Relaxed point defects in Mn3MoN4 (P63/mmc)

Each is one defect in a periodic cell, named by the atoms that it adds and removes. Nearby atoms may have rearranged, and its site needn't be the most stable one. Unless it was free, the lattice is the bulk crystal's, which may come from another functional.

One N vacancy (Mn72Mo24N95, net moment 0.1 μB), relaxed in r2SCAN:
191
Lattice="0 -10.1019 0 8.8171 15.1528 0 17.6342 30.3056 20.6905" pbc="T T T"
Mn 1.458 -2.517 0
Mn 4.393 -2.517 -0.001
Mn 2.932 0.009 0.007
Mn 4.424 2.534 -0.001
Mn 5.885 5.06 0.007
Mn 8.817 10.095 0.014
Mn 7.359 12.636 0
N 1.443 -5.939 1.188
N 2.942 -3.375 1.17
N 1.449 -0.807 1.179
N 4.403 -0.846 1.172
N 2.914 1.681 1.174
N 5.875 1.676 1.17
N 4.415 4.205 1.172
N 7.368 4.244 1.179
N 5.903 6.732 1.174
N 7.374 9.214 1.188
N 8.817 11.784 1.172
Mn 2.935 -1.734 2.406
Mn 4.414 0.792 2.405
Mn 2.938 3.317 2.405
Mn 5.883 3.317 2.406
Mn 4.403 5.843 2.405
Mn 7.343 5.85 2.422
Mn 5.879 8.368 2.405
Mn 8.817 8.382 2.437
Mn 7.347 10.892 2.399
Mn 10.287 10.892 2.399
Mn 8.817 13.424 2.407
Mn 10.291 15.952 2.422
N 4.406 2.448 3.885
N 5.883 4.977 3.883
N 4.411 7.499 3.885
N 7.368 7.49 3.863
N 5.877 10.024 3.886
N 8.817 10.011 3.873
N 7.347 12.556 3.884
N 10.287 12.556 3.884
N 8.817 15.089 3.882
N 11.751 15.079 3.883
N 10.266 17.592 3.863
N 11.758 20.126 3.886
Mo 4.408 0.757 5.172
Mo 5.878 3.283 5.172
Mo 4.409 5.808 5.172
Mo 7.349 5.807 5.175
Mo 5.88 8.333 5.168
Mo 8.817 8.33 5.175
Mo 7.346 10.858 5.168
Mo 10.288 10.858 5.168
Mo 8.817 13.384 5.172
Mo 11.756 13.384 5.172
Mo 10.285 15.909 5.175
Mo 11.754 18.435 5.168
N 5.877 4.974 6.463
N 7.347 7.5 6.459
N 5.88 10.025 6.46
N 8.817 10.026 6.457
N 7.348 12.55 6.46
N 10.286 12.55 6.46
N 8.817 15.074 6.465
N 11.757 15.076 6.463
N 10.287 17.601 6.459
N 13.223 17.603 6.46
N 11.754 20.127 6.46
N 13.228 22.653 6.46
Mn 7.347 5.838 7.943
Mn 8.817 8.363 7.941
Mn 7.348 10.889 7.938
Mn 10.286 10.889 7.938
Mn 8.817 13.415 7.941
Mn 11.756 13.415 7.94
Mn 10.287 15.94 7.943
Mn 13.226 15.94 7.941
Mn 11.755 18.465 7.939
Mn 14.695 18.466 7.94
Mn 13.226 20.991 7.941
Mn 14.696 23.516 7.939
N 8.817 6.725 9.178
N 10.286 9.251 9.176
N 8.817 11.776 9.176
N 11.756 11.776 9.176
N 10.286 14.301 9.178
N 13.226 14.301 9.177
N 11.756 16.827 9.177
N 14.695 16.827 9.176
N 13.225 19.352 9.177
N 16.165 19.352 9.178
N 14.696 21.878 9.177
N 16.165 24.403 9.176
Mn 10.287 12.625 10.347
Mn 11.756 15.15 10.348
Mn 10.287 17.676 10.347
Mn 13.225 17.676 10.347
Mn 11.756 20.201 10.346
Mn 14.695 20.201 10.348
Mn 13.226 22.726 10.347
Mn 16.165 22.727 10.347
Mn 14.695 25.252 10.346
Mn 17.634 25.252 10.346
Mn 16.165 27.777 10.347
Mn 17.634 30.303 10.349
N 10.287 10.948 11.516
N 11.756 13.473 11.517
N 10.287 15.998 11.518
N 13.225 15.998 11.517
N 11.756 18.524 11.516
N 14.695 18.524 11.517
N 13.226 21.049 11.517
N 16.165 21.049 11.518
N 14.695 23.575 11.516
N 17.634 23.575 11.517
N 16.164 26.1 11.516
N 17.634 28.626 11.518
Mn 11.756 11.834 12.753
Mn 13.226 14.36 12.753
Mn 11.756 16.885 12.755
Mn 14.695 16.885 12.753
Mn 13.226 19.411 12.753
Mn 16.165 19.411 12.757
Mn 14.695 21.936 12.755
Mn 17.634 21.937 12.755
Mn 16.165 24.462 12.753
Mn 19.104 24.462 12.753
Mn 17.634 26.987 12.754
Mn 19.104 29.512 12.757
N 13.227 12.699 14.23
N 14.696 15.225 14.228
N 13.225 17.75 14.23
N 16.165 17.752 14.231
N 14.696 20.275 14.235
N 17.634 20.275 14.236
N 16.164 22.799 14.233
N 19.104 22.799 14.233
N 17.634 25.326 14.232
N 20.573 25.326 14.228
N 19.103 27.854 14.231
N 20.573 30.377 14.235
Mo 13.227 14.392 15.519
Mo 14.696 16.918 15.518
Mo 16.164 19.442 15.526
Mo 14.694 21.967 15.524
Mo 17.634 21.967 15.523
Mo 16.164 24.493 15.52
Mo 19.104 24.493 15.52
Mo 17.634 27.02 15.522
Mo 20.573 27.02 15.518
Mo 19.104 29.544 15.526
Mo 20.575 32.069 15.524
Mo 22.041 34.596 15.519
N 14.695 15.23 16.804
N 16.164 17.749 16.81
N 14.688 20.273 16.819
N 17.634 20.278 16.814
N 16.163 22.8 16.812
N 19.106 22.8 16.812
N 17.634 25.325 16.814
N 20.573 25.331 16.804
N 19.104 27.851 16.81
N 22.041 27.855 16.808
N 20.58 30.375 16.819
N 22.044 32.906 16.808
Mn 16.174 19.421 18.301
Mn 17.634 21.943 18.288
Mn 16.163 24.473 18.281
Mn 19.105 24.473 18.281
Mn 17.634 26.984 18.287
Mn 20.569 26.996 18.287
Mn 19.094 29.523 18.301
Mn 22.025 29.53 18.28
Mn 23.516 32.047 18.287
Mn 20.569 32.058 18.296
Mn 22.061 34.581 18.28
Mn 23.516 37.109 18.296
N 17.634 23.564 19.546
N 19.1 26.108 19.529
N 17.634 28.629 19.509
N 20.561 28.635 19.526
N 19.091 31.168 19.542
N 22.035 31.159 19.515
N 20.615 33.707 19.484
N 23.524 33.686 19.526
N 22.05 36.21 19.515
N 24.994 36.219 19.542
N 23.471 38.758 19.484
N 24.985 41.261 19.529
Mn 17.634 30.296 20.679
Mn 19.118 32.838 20.683
Mn 20.578 35.349 20.685
Mn 24.968 37.889 20.683
Mn 23.508 40.4 20.685
